Relaxed structures from a DFT study of the fcc Au(111) / fcc Ir(111) junction

They can include metastable forms and reference structures, such as a clean host or a free molecule. Learned potentials proposed many of the starting structures, and made any amorphous part.

The stack (Au60Ir65), relaxed in r2SCAN under constraints:
125
Lattice="9.9528 0 0 -4.9764 8.6194 0 0 0 35" pbc="T T F"
Au 3.318 0 6.5
Au 8.294 0 6.5
Au 0.829 1.437 6.5
Au 5.806 1.437 6.5
Au -1.659 2.873 6.5
Au 3.318 2.873 6.5
Au 0.829 4.31 6.5
Au 5.806 4.31 6.5
Au -1.659 5.746 6.5
Au 3.318 5.746 6.5
Au -4.147 7.183 6.5
Au 0.829 7.183 6.5
Au 1.659 0 8.933
Au 6.635 0 8.933
Au -0.829 1.437 8.933
Au 4.147 1.437 8.933
Au 1.659 2.873 8.933
Au 6.635 2.873 8.933
Au -0.829 4.31 8.933
Au 4.147 4.31 8.933
Au -3.318 5.746 8.933
Au 1.659 5.746 8.933
Au -0.829 7.183 8.933
Au 4.147 7.183 8.933
Au 7.45 1.419 11.347
Au 0.008 2.865 11.345
Au 4.96 2.856 11.348
Au 7.458 4.303 11.318
Au 0.009 5.741 11.343
Au 4.964 5.753 11.347
Au -2.5 7.191 11.345
Au 9.943 0.006 11.369
Au 2.482 1.431 11.382
Au 2.495 4.301 11.367
Au 2.484 7.177 11.37
Au -0.015 8.606 11.368
Au -1.649 2.858 13.714
Au 5.798 4.3 13.717
Au -1.649 5.748 13.711
Au 0.841 1.429 13.843
Au 5.793 1.415 13.791
Au 3.318 2.858 13.849
Au 0.856 4.294 13.783
Au 3.326 5.744 13.816
Au -4.146 7.198 13.788
Au 0.842 7.169 13.811
Au -1.655 8.616 13.841
Au 3.315 8.611 13.816
Au 6.632 2.907 16.124
Au -0.832 4.256 16.119
Au -3.25 5.735 16.119
Au 9.075 1.382 16.224
Au 4.159 4.384 16.226
Au -0.73 7.129 16.218
Au 6.611 0.004 16.274
Au 4.166 1.531 16.307
Au 1.594 2.794 16.306
Au 1.686 5.679 16.268
Au 4.21 7.208 16.274
Au -3.19 8.561 16.304
Ir 7.914 0.098 18.71
Ir 5.23 0.744 18.72
Ir 2.532 1.416 18.692
Ir -0.134 2.106 18.727
Ir 7.142 2.747 18.75
Ir 4.468 3.383 18.726
Ir 1.77 4.091 18.72
Ir 3.68 6.035 18.711
Ir 0.985 6.736 18.712
Ir -1.706 7.379 18.73
Ir -4.374 8.035 18.722
Ir -0.92 4.741 18.751
Ir 6.361 5.382 18.751
Ir 3.68 0.315 20.86
Ir 1.006 0.975 20.86
Ir 8.291 1.632 20.872
Ir 5.603 2.289 20.874
Ir 2.916 2.961 20.86
Ir 0.246 3.636 20.873
Ir -2.441 4.288 20.884
Ir 4.82 4.943 20.872
Ir 2.147 5.625 20.87
Ir -0.53 6.294 20.873
Ir -3.221 6.943 20.875
Ir 4.059 7.596 20.87
Ir 1.397 8.268 20.87
Ir 9.43 0.527 23.087
Ir 6.753 1.192 23.089
Ir 4.068 1.857 23.08
Ir 1.389 2.521 23.08
Ir -1.287 3.184 23.086
Ir 5.979 3.842 23.085
Ir 3.297 4.51 23.086
Ir 0.621 5.18 23.088
Ir -2.061 5.839 23.086
Ir 5.21 6.495 23.089
Ir 2.536 7.163 23.095
Ir -0.143 7.83 23.086
Ir -2.825 8.489 23.08
Ir 7.894 0.088 25.27
Ir 5.214 0.751 25.27
Ir 2.534 1.414 25.27
Ir -0.145 2.077 25.27
Ir 7.128 2.74 25.27
Ir 4.448 3.403 25.27
Ir 1.769 4.066 25.27
Ir -0.911 4.729 25.27
Ir 6.362 5.392 25.27
Ir 3.683 6.055 25.27
Ir 1.003 6.718 25.27
Ir -1.676 7.381 25.27
Ir -4.356 8.044 25.27
Ir 3.683 0.309 27.473
Ir 1.003 0.972 27.473
Ir 8.276 1.635 27.473
Ir 5.597 2.298 27.473
Ir 2.917 2.961 27.473
Ir 0.238 3.624 27.473
Ir -2.442 4.287 27.473
Ir 4.831 4.95 27.473
Ir 2.152 5.613 27.473
Ir -0.528 6.276 27.473
Ir -3.208 6.939 27.473
Ir 4.066 7.602 27.473
Ir 1.386 8.265 27.473

The stack (Au60Ir65), relaxed in r2SCAN under constraints:
125
Lattice="9.9528 0 0 -4.9764 8.6194 0 0 0 35" pbc="T T F"
Au 3.318 0 6.5
Au 8.294 0 6.5
Au 0.829 1.437 6.5
Au 5.806 1.437 6.5
Au -1.659 2.873 6.5
Au 3.318 2.873 6.5
Au 0.829 4.31 6.5
Au 5.806 4.31 6.5
Au -1.659 5.746 6.5
Au 3.318 5.746 6.5
Au -4.147 7.183 6.5
Au 0.829 7.183 6.5
Au 1.659 0 8.933
Au 6.635 0 8.933
Au -0.829 1.437 8.933
Au 4.147 1.437 8.933
Au 1.659 2.873 8.933
Au 6.635 2.873 8.933
Au -0.829 4.31 8.933
Au 4.147 4.31 8.933
Au -3.318 5.746 8.933
Au 1.659 5.746 8.933
Au -0.829 7.183 8.933
Au 4.147 7.183 8.933
Au 4.954 2.861 11.343
Au 2.46 4.298 11.335
Au 4.963 5.745 11.321
Au 2.461 7.195 11.341
Au 4.953 0.001 11.37
Au 9.93 0.006 11.355
Au 2.459 1.421 11.366
Au 7.444 1.445 11.369
Au -0.021 2.864 11.378
Au 7.463 4.304 11.353
Au -0.013 5.743 11.365
Au -2.494 7.178 11.358
Au 5.793 4.299 13.721
Au 3.285 5.748 13.702
Au 5.788 7.188 13.74
Au 8.267 0.019 13.793
Au 5.774 1.436 13.812
Au 3.274 2.857 13.761
Au 0.795 4.3 13.806
Au -1.667 5.739 13.811
Au 0.801 7.192 13.803
Au -1.683 8.611 13.83
Au 0.798 1.432 13.853
Au 8.274 2.867 13.857
Au 4.102 4.321 16.099
Au 4.182 7.166 16.136
Au 6.542 2.789 16.239
Au 6.584 5.683 16.154
Au 1.645 5.807 16.179
Au -0.777 1.409 16.327
Au 4.049 1.457 16.256
Au 1.593 2.987 16.266
Au -0.945 4.288 16.298
Au -0.83 7.164 16.299
Au -3.288 8.583 16.253
Au 1.691 8.616 16.256
Ir 0.547 0.338 18.721
Ir 7.823 1.001 18.712
Ir 5.186 1.683 18.723
Ir 2.51 2.321 18.729
Ir -0.184 2.991 18.695
Ir 7.084 3.691 18.727
Ir 1.732 4.962 18.736
Ir -0.962 5.655 18.721
Ir 6.297 6.322 18.745
Ir 3.621 6.961 18.748
Ir 0.947 7.617 18.713
Ir -1.735 8.309 18.706
Ir 4.403 4.328 18.755
Ir 6.308 0.556 20.869
Ir 3.644 1.222 20.874
Ir 0.953 1.889 20.863
Ir 8.229 2.556 20.858
Ir 5.56 3.216 20.874
Ir 2.87 3.868 20.879
Ir 0.182 4.537 20.864
Ir -2.489 5.219 20.876
Ir 4.778 5.874 20.884
Ir 2.087 6.524 20.875
Ir -0.585 7.199 20.871
Ir -3.259 7.872 20.871
Ir 4.003 8.525 20.87
Ir 4.782 0.121 23.096
Ir 2.104 0.789 23.089
Ir -0.579 1.45 23.08
Ir 6.698 2.109 23.085
Ir 4.021 2.772 23.089
Ir 1.335 3.436 23.083
Ir -1.345 4.103 23.083
Ir 5.931 4.767 23.087
Ir 3.246 5.424 23.087
Ir 0.565 6.089 23.09
Ir -2.111 6.76 23.092
Ir 5.16 7.422 23.087
Ir 2.48 8.076 23.088
Ir 0.567 0.344 25.272
Ir 7.841 1.007 25.272
Ir 5.161 1.67 25.272
Ir 2.481 2.333 25.272
Ir -0.198 2.996 25.272
Ir 7.075 3.659 25.272
Ir 4.395 4.322 25.272
Ir 1.716 4.985 25.272
Ir -0.964 5.648 25.272
Ir -3.643 6.311 25.272
Ir 3.63 6.974 25.272
Ir 0.95 7.637 25.272
Ir -1.729 8.3 25.272
Ir 6.309 0.565 27.474
Ir 3.63 1.228 27.474
Ir 0.95 1.891 27.474
Ir 8.223 2.554 27.474
Ir 5.544 3.217 27.474
Ir 2.864 3.88 27.474
Ir 0.185 4.543 27.474
Ir -2.495 5.206 27.474
Ir 4.778 5.869 27.474
Ir 2.099 6.532 27.474
Ir -0.581 7.195 27.474
Ir -3.261 7.858 27.474
Ir 4.013 8.521 27.474

The stack (Au61Ir65), relaxed in r2SCAN under constraints:
126
Lattice="9.9528 0 0 -4.9764 8.6194 0 0 0 35" pbc="T T F"
Au 3.318 0 6.5
Au 8.294 0 6.5
Au 0.829 1.437 6.5
Au 5.806 1.437 6.5
Au -1.659 2.873 6.5
Au 3.318 2.873 6.5
Au 0.829 4.31 6.5
Au 5.806 4.31 6.5
Au -1.659 5.746 6.5
Au 3.318 5.746 6.5
Au -4.147 7.183 6.5
Au 0.829 7.183 6.5
Au 1.659 0 8.933
Au 6.635 0 8.933
Au -0.829 1.437 8.933
Au 4.147 1.437 8.933
Au 1.659 2.873 8.933
Au 6.635 2.873 8.933
Au -0.829 4.31 8.933
Au 4.147 4.31 8.933
Au -3.318 5.746 8.933
Au 1.659 5.746 8.933
Au -0.829 7.183 8.933
Au 4.147 7.183 8.933
Au 7.449 1.433 11.326
Au -0.004 2.88 11.32
Au 4.972 8.612 11.327
Au 2.498 1.436 11.353
Au 4.971 2.877 11.374
Au 2.486 4.308 11.372
Au 7.448 4.323 11.353
Au 4.964 5.745 11.379
Au -0.012 5.75 11.368
Au -2.493 7.186 11.372
Au 2.472 7.169 11.363
Au -0.007 8.614 11.375
Au 8.272 0.027 13.741
Au 0.817 1.426 13.727
Au -1.645 2.889 13.728
Au 5.805 1.477 13.798
Au 3.325 2.857 13.83
Au 0.851 4.293 13.784
Au 5.814 4.34 13.84
Au -1.638 5.743 13.816
Au 3.293 5.749 13.846
Au 0.826 7.212 13.829
Au 5.767 7.184 13.8
Au -1.686 8.607 13.824
Au -0.758 7.175 16.33
Au 6.139 0.531 16.406
Au 3.452 1.215 16.386
Au 0.771 1.878 16.441
Au 8.046 2.524 16.441
Au 5.365 3.181 16.388
Au 2.678 3.871 16.39
Au -0.003 4.526 16.418
Au -2.673 5.178 16.393
Au 4.618 5.851 16.377
Au 1.929 6.513 16.385
Au -3.424 7.848 16.407
Au 3.849 8.501 16.438
Ir 0.397 0.327 18.832
Ir 7.669 0.993 18.831
Ir 4.989 1.659 18.817
Ir 2.314 2.321 18.823
Ir -0.368 2.983 18.833
Ir 6.9 3.647 18.824
Ir 4.225 4.309 18.817
Ir 1.549 4.971 18.819
Ir -1.135 5.637 18.811
Ir 6.136 6.293 18.817
Ir 3.461 6.955 18.821
Ir 0.778 7.621 18.808
Ir -1.898 8.285 18.808
Ir 4.607 0.107 20.964
Ir 1.932 0.771 20.967
Ir -0.752 1.435 20.972
Ir 6.518 2.098 20.969
Ir 3.843 2.761 20.968
Ir 1.163 3.426 20.97
Ir -1.52 4.092 20.968
Ir 5.754 4.751 20.968
Ir 3.075 5.413 20.968
Ir 0.394 6.078 20.965
Ir -2.282 6.741 20.965
Ir 4.991 7.4 20.969
Ir 2.307 8.062 20.967
Ir 6.135 0.549 23.182
Ir 3.457 1.213 23.182
Ir 0.776 1.875 23.181
Ir 8.049 2.54 23.181
Ir 5.37 3.202 23.183
Ir 2.69 3.864 23.183
Ir 0.01 4.528 23.182
Ir -2.67 5.192 23.182
Ir 4.603 5.854 23.183
Ir 1.923 6.516 23.182
Ir -0.756 7.18 23.182
Ir -3.435 7.844 23.182
Ir 3.837 8.505 23.181
Ir 0.394 0.33 25.366
Ir 7.667 0.993 25.366
Ir 4.987 1.656 25.366
Ir 2.308 2.319 25.366
Ir -0.372 2.982 25.366
Ir 6.901 3.645 25.366
Ir 4.222 4.308 25.366
Ir 1.542 4.971 25.366
Ir -1.138 5.634 25.366
Ir 6.136 6.297 25.366
Ir 3.456 6.96 25.366
Ir 0.776 7.623 25.366
Ir -1.903 8.286 25.366
Ir 4.604 0.109 27.569
Ir 1.925 0.772 27.569
Ir -0.755 1.435 27.569
Ir 6.518 2.098 27.569
Ir 3.839 2.761 27.569
Ir 1.159 3.424 27.569
Ir -1.52 4.087 27.569
Ir 5.753 4.75 27.569
Ir 3.073 5.413 27.569
Ir 0.394 6.076 27.569
Ir -2.286 6.739 27.569
Ir 4.987 7.402 27.569
Ir 2.308 8.065 27.569

The stack (Au59Ir65), relaxed in r2SCAN under constraints:
124
Lattice="9.9528 0 0 -4.9764 8.6194 0 0 0 35" pbc="T T F"
Au 3.318 0 6.5
Au 8.294 0 6.5
Au 0.829 1.437 6.5
Au 5.806 1.437 6.5
Au -1.659 2.873 6.5
Au 3.318 2.873 6.5
Au 0.829 4.31 6.5
Au 5.806 4.31 6.5
Au -1.659 5.746 6.5
Au 3.318 5.746 6.5
Au -4.147 7.183 6.5
Au 0.829 7.183 6.5
Au 1.659 0 8.933
Au 6.635 0 8.933
Au -0.829 1.437 8.933
Au 4.147 1.437 8.933
Au 1.659 2.873 8.933
Au 6.635 2.873 8.933
Au -0.829 4.31 8.933
Au 4.147 4.31 8.933
Au -3.318 5.746 8.933
Au 1.659 5.746 8.933
Au -0.829 7.183 8.933
Au 4.147 7.183 8.933
Au 9.933 0.002 11.335
Au 7.443 1.436 11.338
Au -0.021 2.873 11.334
Au 4.96 2.868 11.334
Au 2.465 4.306 11.332
Au 4.956 5.75 11.33
Au 2.483 1.414 11.375
Au -2.497 4.332 11.373
Au -0.033 5.763 11.379
Au -2.488 7.185 11.38
Au 2.442 7.183 11.373
Au -0.027 8.597 11.384
Au 5.825 1.392 13.729
Au 0.734 4.296 13.719
Au 5.762 4.359 13.748
Au 3.255 5.718 13.745
Au -4.156 7.252 13.721
Au 0.815 1.476 13.776
Au 3.33 2.862 13.753
Au 8.221 2.878 13.774
Au 3.313 8.589 13.779
Au 3.314 0.024 13.973
Au -1.72 5.76 13.985
Au 0.809 7.154 13.999
Au 0.335 0.262 16.247
Au 7.44 0.97 16.248
Au 4.721 1.413 16.242
Au 2.164 2.296 16.246
Au 6.801 3.652 16.248
Au 4.091 4.315 16.193
Au 1.254 5.215 16.246
Au 6.29 6.308 16.245
Au 3.297 6.989 16.245
Au -0.48 3.081 16.253
Au -0.885 7.192 16.274
Ir 4.469 0.086 18.617
Ir 1.801 0.775 18.603
Ir 9.07 1.441 18.596
Ir 6.379 2.087 18.598
Ir 3.706 2.757 18.591
Ir 1.022 3.449 18.599
Ir -1.647 4.101 18.605
Ir 5.636 4.759 18.592
Ir 2.938 5.428 18.593
Ir 0.243 6.105 18.618
Ir -2.385 6.756 18.618
Ir 4.879 7.408 18.598
Ir 2.174 8.069 18.605
Ir 0.647 1.89 20.748
Ir 7.916 2.545 20.747
Ir 5.239 3.21 20.743
Ir 2.562 3.875 20.743
Ir 4.476 5.861 20.743
Ir 3.714 8.513 20.748
Ir 6.007 0.558 20.755
Ir 3.327 1.225 20.755
Ir -0.12 4.537 20.755
Ir -2.801 5.199 20.754
Ir 1.799 6.524 20.755
Ir -0.884 7.189 20.778
Ir -3.563 7.853 20.755
Ir 0.258 0.335 22.961
Ir 7.536 1.004 22.961
Ir 4.856 1.664 22.968
Ir 2.177 2.324 22.966
Ir -0.5 2.987 22.961
Ir 6.771 3.654 22.965
Ir 4.09 4.315 22.969
Ir 1.411 4.976 22.969
Ir -1.269 5.639 22.973
Ir 6.002 6.304 22.968
Ir 3.322 6.967 22.966
Ir 0.647 7.631 22.973
Ir -2.036 8.294 22.973
Ir 4.474 0.116 25.151
Ir 1.794 0.779 25.151
Ir 9.068 1.442 25.151
Ir 6.388 2.105 25.151
Ir 3.708 2.768 25.151
Ir 1.029 3.431 25.151
Ir -1.651 4.094 25.151
Ir 5.622 4.757 25.151
Ir 2.943 5.42 25.151
Ir 0.263 6.083 25.151
Ir -2.416 6.746 25.151
Ir 4.857 7.409 25.151
Ir 2.177 8.072 25.151
Ir 6.005 0.558 27.354
Ir 3.326 1.221 27.354
Ir 0.646 1.884 27.354
Ir 7.919 2.547 27.354
Ir 5.24 3.21 27.354
Ir 2.56 3.873 27.354
Ir -0.12 4.536 27.354
Ir -2.799 5.199 27.354
Ir 4.474 5.862 27.354
Ir 1.794 6.525 27.354
Ir -0.885 7.188 27.354
Ir -3.565 7.851 27.354
Ir 3.708 8.514 27.354

The stack (Au58Ir65), relaxed in r2SCAN under constraints:
123
Lattice="9.9528 0 0 -4.9764 8.6194 0 0 0 35" pbc="T T F"
Au 3.318 0 6.5
Au 8.294 0 6.5
Au 0.829 1.437 6.5
Au 5.806 1.437 6.5
Au -1.659 2.873 6.5
Au 3.318 2.873 6.5
Au 0.829 4.31 6.5
Au 5.806 4.31 6.5
Au -1.659 5.746 6.5
Au 3.318 5.746 6.5
Au -4.147 7.183 6.5
Au 0.829 7.183 6.5
Au 1.659 0 8.933
Au 6.635 0 8.933
Au -0.829 1.437 8.933
Au 4.147 1.437 8.933
Au 1.659 2.873 8.933
Au 6.635 2.873 8.933
Au -0.829 4.31 8.933
Au 4.147 4.31 8.933
Au -3.318 5.746 8.933
Au 1.659 5.746 8.933
Au -0.829 7.183 8.933
Au 4.147 7.183 8.933
Au 4.969 0.002 11.342
Au 4.957 2.874 11.349
Au 4.969 5.749 11.324
Au 9.939 0.014 11.363
Au 2.475 1.442 11.36
Au 7.459 1.443 11.362
Au -0.008 2.874 11.353
Au -2.482 4.312 11.364
Au 2.473 4.304 11.364
Au -0.006 5.744 11.36
Au -2.487 7.178 11.351
Au 2.483 7.198 11.35
Au 5.809 4.35 13.744
Au 3.336 5.733 13.745
Au 5.768 7.183 13.744
Au 0.884 1.459 13.81
Au 5.759 1.475 13.758
Au 8.272 2.826 13.812
Au 0.782 4.359 13.806
Au 0.872 7.211 13.759
Au -1.668 8.576 13.758
Au 3.311 2.913 13.867
Au -1.69 5.739 13.869
Au 3.339 8.617 13.87
Au 6.668 0.372 16.165
Au -0.506 1.251 16.167
Au 3.807 1.298 16.164
Au 5.968 3.11 16.181
Au 1.671 3.275 16.167
Au -1.174 4.144 16.167
Au 4.971 5.758 16.171
Au 2.179 6.215 16.181
Au -0.541 6.985 16.163
Au -3.194 7.948 16.18
Ir 0.729 0.247 18.512
Ir 8.046 0.891 18.514
Ir 5.373 1.568 18.491
Ir 2.674 2.236 18.514
Ir -0.006 2.886 18.487
Ir 7.296 3.57 18.512
Ir 4.604 4.213 18.486
Ir 1.914 4.841 18.513
Ir -0.782 5.532 18.513
Ir -3.458 6.212 18.485
Ir 3.818 6.85 18.486
Ir 1.142 7.507 18.49
Ir -1.553 8.201 18.491
Ir 4.97 0.013 20.634
Ir 4.215 2.663 20.645
Ir 6.12 4.659 20.648
Ir 3.442 5.316 20.648
Ir -1.921 6.654 20.645
Ir 5.349 7.306 20.648
Ir 2.666 7.964 20.644
Ir 2.287 0.676 20.654
Ir -0.393 1.347 20.663
Ir 6.886 2.006 20.654
Ir 1.522 3.321 20.663
Ir -1.146 3.993 20.663
Ir 0.763 5.978 20.655
Ir 6.499 0.458 22.866
Ir 3.817 1.117 22.867
Ir 1.14 1.78 22.876
Ir 8.412 2.446 22.876
Ir 5.732 3.106 22.866
Ir 3.056 3.775 22.86
Ir 0.376 4.434 22.876
Ir -2.31 5.095 22.861
Ir 4.969 5.76 22.862
Ir 2.288 6.425 22.865
Ir -0.39 7.085 22.867
Ir -3.069 7.747 22.866
Ir 4.206 8.409 22.86
Ir 0.758 0.234 25.052
Ir 8.031 0.897 25.052
Ir 5.351 1.56 25.052
Ir 2.672 2.224 25.052
Ir -0.008 2.887 25.052
Ir 7.265 3.55 25.052
Ir 4.586 4.213 25.052
Ir 1.906 4.876 25.052
Ir -0.774 5.539 25.052
Ir -3.453 6.202 25.052
Ir 3.82 6.865 25.052
Ir 1.14 7.528 25.052
Ir -1.539 8.191 25.052
Ir 4.969 0.013 27.255
Ir 2.289 0.676 27.255
Ir -0.391 1.339 27.255
Ir 6.883 2.002 27.255
Ir 4.203 2.666 27.255
Ir 1.523 3.329 27.255
Ir -1.156 3.992 27.255
Ir 6.117 4.655 27.255
Ir 3.437 5.318 27.255
Ir 0.758 5.981 27.255
Ir -1.922 6.644 27.255
Ir 5.351 7.307 27.255
Ir 2.672 7.97 27.255

The stack (Au60Ir65), relaxed in r2SCAN under constraints:
125
Lattice="9.9528 0 0 -4.9764 8.6194 0 0 0 35" pbc="T T F"
Au 3.318 0 6.5
Au 8.294 0 6.5
Au 0.829 1.437 6.5
Au 5.806 1.437 6.5
Au -1.659 2.873 6.5
Au 3.318 2.873 6.5
Au 0.829 4.31 6.5
Au 5.806 4.31 6.5
Au -1.659 5.746 6.5
Au 3.318 5.746 6.5
Au -4.147 7.183 6.5
Au 0.829 7.183 6.5
Au 1.659 0 8.933
Au 6.635 0 8.933
Au -0.829 1.437 8.933
Au 4.147 1.437 8.933
Au 1.659 2.873 8.933
Au 6.635 2.873 8.933
Au -0.829 4.31 8.933
Au 4.147 4.31 8.933
Au -3.318 5.746 8.933
Au 1.659 5.746 8.933
Au -0.829 7.183 8.933
Au 4.147 7.183 8.933
Au 7.449 1.443 11.346
Au -0.046 2.862 11.345
Au 4.954 8.6 11.318
Au 2.473 1.418 11.354
Au 4.963 2.862 11.354
Au 2.464 4.288 11.366
Au 7.452 4.281 11.381
Au -0.028 5.727 11.353
Au 4.954 5.722 11.371
Au -2.507 7.159 11.37
Au 2.462 7.161 11.356
Au -0.019 8.604 11.365
Au 8.232 0.046 13.71
Au 0.736 1.42 13.698
Au 0.794 4.223 13.747
Au 5.822 1.477 13.751
Au 3.313 2.826 13.794
Au 5.859 4.297 13.79
Au -1.637 5.651 13.775
Au 3.272 5.711 13.818
Au 0.803 7.176 13.785
Au 5.737 7.155 13.774
Au -1.718 8.572 13.798
Au 8.243 2.749 14.829
Au 3.521 1.307 16.305
Au 5.505 3.237 16.343
Au 2.734 3.96 16.311
Au -2.602 5.18 16.349
Au 4.69 5.936 16.299
Au 1.995 6.621 16.315
Au -0.706 7.252 16.259
Au -3.375 7.95 16.324
Au 8.866 0.062 16.38
Au 6.257 0.668 16.36
Au 0.754 2.003 16.379
Au 0.006 4.574 16.371
Ir 0.455 0.436 18.74
Ir 7.741 1.116 18.737
Ir 5.068 1.761 18.729
Ir 2.377 2.42 18.724
Ir -0.322 3.076 18.741
Ir 6.985 3.73 18.732
Ir 4.295 4.407 18.72
Ir 1.612 5.069 18.723
Ir -1.071 5.726 18.725
Ir 6.205 6.391 18.719
Ir 3.528 7.06 18.724
Ir 0.847 7.722 18.716
Ir -1.831 8.384 18.714
Ir 4.675 0.206 20.872
Ir 2 0.872 20.873
Ir -0.684 1.534 20.883
Ir 6.585 2.198 20.881
Ir 3.909 2.862 20.872
Ir 1.233 3.527 20.881
Ir -1.452 4.192 20.881
Ir 5.821 4.853 20.879
Ir 3.144 5.514 20.869
Ir 0.463 6.178 20.87
Ir -2.217 6.841 20.872
Ir 5.058 7.5 20.873
Ir 2.375 8.163 20.878
Ir 6.205 0.651 23.091
Ir 3.526 1.315 23.09
Ir 0.845 1.977 23.09
Ir 8.119 2.641 23.092
Ir 5.439 3.303 23.093
Ir 2.755 3.965 23.087
Ir 0.079 4.629 23.091
Ir -2.6 5.293 23.091
Ir 4.676 5.951 23.088
Ir 1.995 6.622 23.085
Ir -0.686 7.281 23.09
Ir -3.367 7.945 23.09
Ir 3.907 8.607 23.092
Ir 0.465 0.431 25.274
Ir 7.738 1.094 25.274
Ir 5.058 1.757 25.274
Ir 2.379 2.42 25.274
Ir -0.301 3.083 25.274
Ir 6.972 3.746 25.274
Ir 4.293 4.409 25.274
Ir 1.613 5.072 25.274
Ir -1.066 5.735 25.274
Ir 6.207 6.398 25.274
Ir 3.527 7.061 25.274
Ir 0.848 7.724 25.274
Ir -1.832 8.387 25.274
Ir 4.676 0.21 27.477
Ir 1.996 0.873 27.477
Ir -0.684 1.536 27.477
Ir 6.59 2.199 27.477
Ir 3.91 2.862 27.477
Ir 1.23 3.525 27.477
Ir -1.449 4.188 27.477
Ir 5.824 4.851 27.477
Ir 3.144 5.514 27.477
Ir 0.465 6.177 27.477
Ir -2.215 6.84 27.477
Ir 5.058 7.503 27.477
Ir 2.379 8.166 27.477

One of the parted halves (Au60), relaxed in r2SCAN with the first 24 atoms held:
60
Lattice="9.9528 0 0 -4.9764 8.6194 0 0 0 35" pbc="T T F"
Au 3.318 0 6.5
Au 8.294 0 6.5
Au 0.829 1.437 6.5
Au 5.806 1.437 6.5
Au -1.659 2.873 6.5
Au 3.318 2.873 6.5
Au 0.829 4.31 6.5
Au 5.806 4.31 6.5
Au -1.659 5.746 6.5
Au 3.318 5.746 6.5
Au -4.147 7.183 6.5
Au 0.829 7.183 6.5
Au 1.659 0 8.933
Au 6.635 0 8.933
Au -0.829 1.437 8.933
Au 4.147 1.437 8.933
Au 1.659 2.873 8.933
Au 6.635 2.873 8.933
Au -0.829 4.31 8.933
Au 4.147 4.31 8.933
Au -3.318 5.746 8.933
Au 1.659 5.746 8.933
Au -0.829 7.183 8.933
Au 4.147 7.183 8.933
Au 0.035 0 11.347
Au 5.011 0.001 11.346
Au 2.523 1.437 11.347
Au 7.501 1.437 11.347
Au 0.035 2.874 11.346
Au 5.012 2.874 11.347
Au -2.453 4.31 11.348
Au 2.523 4.311 11.346
Au 0.034 5.748 11.347
Au 5.012 5.746 11.347
Au -2.454 7.183 11.348
Au 2.523 7.184 11.346
Au 3.392 0.003 13.76
Au 8.368 0.003 13.762
Au 0.904 1.439 13.761
Au 5.879 1.439 13.76
Au -1.584 2.875 13.762
Au 3.392 2.876 13.759
Au 0.905 4.311 13.76
Au 5.881 4.313 13.762
Au -1.583 5.748 13.763
Au 3.393 5.749 13.759
Au -4.072 7.186 13.762
Au 0.904 7.185 13.76
Au 1.755 0.005 16.228
Au 6.731 0.006 16.227
Au -0.733 1.441 16.229
Au 4.243 1.442 16.227
Au 1.755 2.878 16.227
Au 6.731 2.878 16.228
Au -0.732 4.314 16.228
Au 4.243 4.315 16.225
Au -3.221 5.752 16.229
Au 1.755 5.751 16.224
Au -0.733 7.188 16.227
Au 4.243 7.188 16.228

One of the parted halves (Ir65), relaxed in r2SCAN with the first 26 atoms held:
65
Lattice="9.9528 0 0 -4.9764 8.6194 0 0 0 35" pbc="T T F"
Ir 0.394 0.33 25.366
Ir 7.667 0.993 25.366
Ir 4.987 1.656 25.366
Ir 2.308 2.319 25.366
Ir -0.372 2.982 25.366
Ir 6.901 3.645 25.366
Ir 4.222 4.308 25.366
Ir 1.542 4.971 25.366
Ir -1.138 5.634 25.366
Ir 6.136 6.297 25.366
Ir 3.456 6.96 25.366
Ir 0.776 7.623 25.366
Ir -1.903 8.286 25.366
Ir 4.604 0.109 27.569
Ir 1.925 0.772 27.569
Ir -0.755 1.435 27.569
Ir 6.518 2.098 27.569
Ir 3.839 2.761 27.569
Ir 1.159 3.424 27.569
Ir -1.52 4.087 27.569
Ir 5.753 4.75 27.569
Ir 3.073 5.413 27.569
Ir 0.394 6.076 27.569
Ir -2.286 6.739 27.569
Ir 4.987 7.402 27.569
Ir 2.308 8.065 27.569
Ir 0.392 0.332 18.826
Ir 7.667 0.997 18.827
Ir 4.986 1.658 18.827
Ir 2.307 2.322 18.826
Ir -0.372 2.984 18.827
Ir 6.901 3.649 18.826
Ir 4.222 4.311 18.827
Ir 1.542 4.973 18.827
Ir -1.138 5.636 18.827
Ir 6.135 6.3 18.826
Ir 3.456 6.963 18.826
Ir 0.775 7.626 18.827
Ir -1.902 8.29 18.827
Ir 4.604 0.112 20.975
Ir 1.924 0.775 20.974
Ir -0.756 1.438 20.975
Ir 6.518 2.101 20.975
Ir 3.838 2.764 20.975
Ir 1.158 3.427 20.975
Ir -1.521 4.09 20.974
Ir 5.752 4.753 20.975
Ir 3.072 5.416 20.974
Ir 0.393 6.08 20.975
Ir -2.287 6.742 20.974
Ir 4.986 7.405 20.974
Ir 2.306 8.068 20.974
Ir 6.135 0.553 23.176
Ir 3.455 1.215 23.176
Ir 0.775 1.879 23.176
Ir 8.049 2.541 23.176
Ir 5.369 3.205 23.176
Ir 2.69 3.868 23.176
Ir 0.01 4.531 23.176
Ir -2.67 5.194 23.176
Ir 4.604 5.857 23.176
Ir 1.924 6.52 23.176
Ir -0.756 7.183 23.176
Ir -3.435 7.846 23.175
Ir 3.838 8.509 23.176
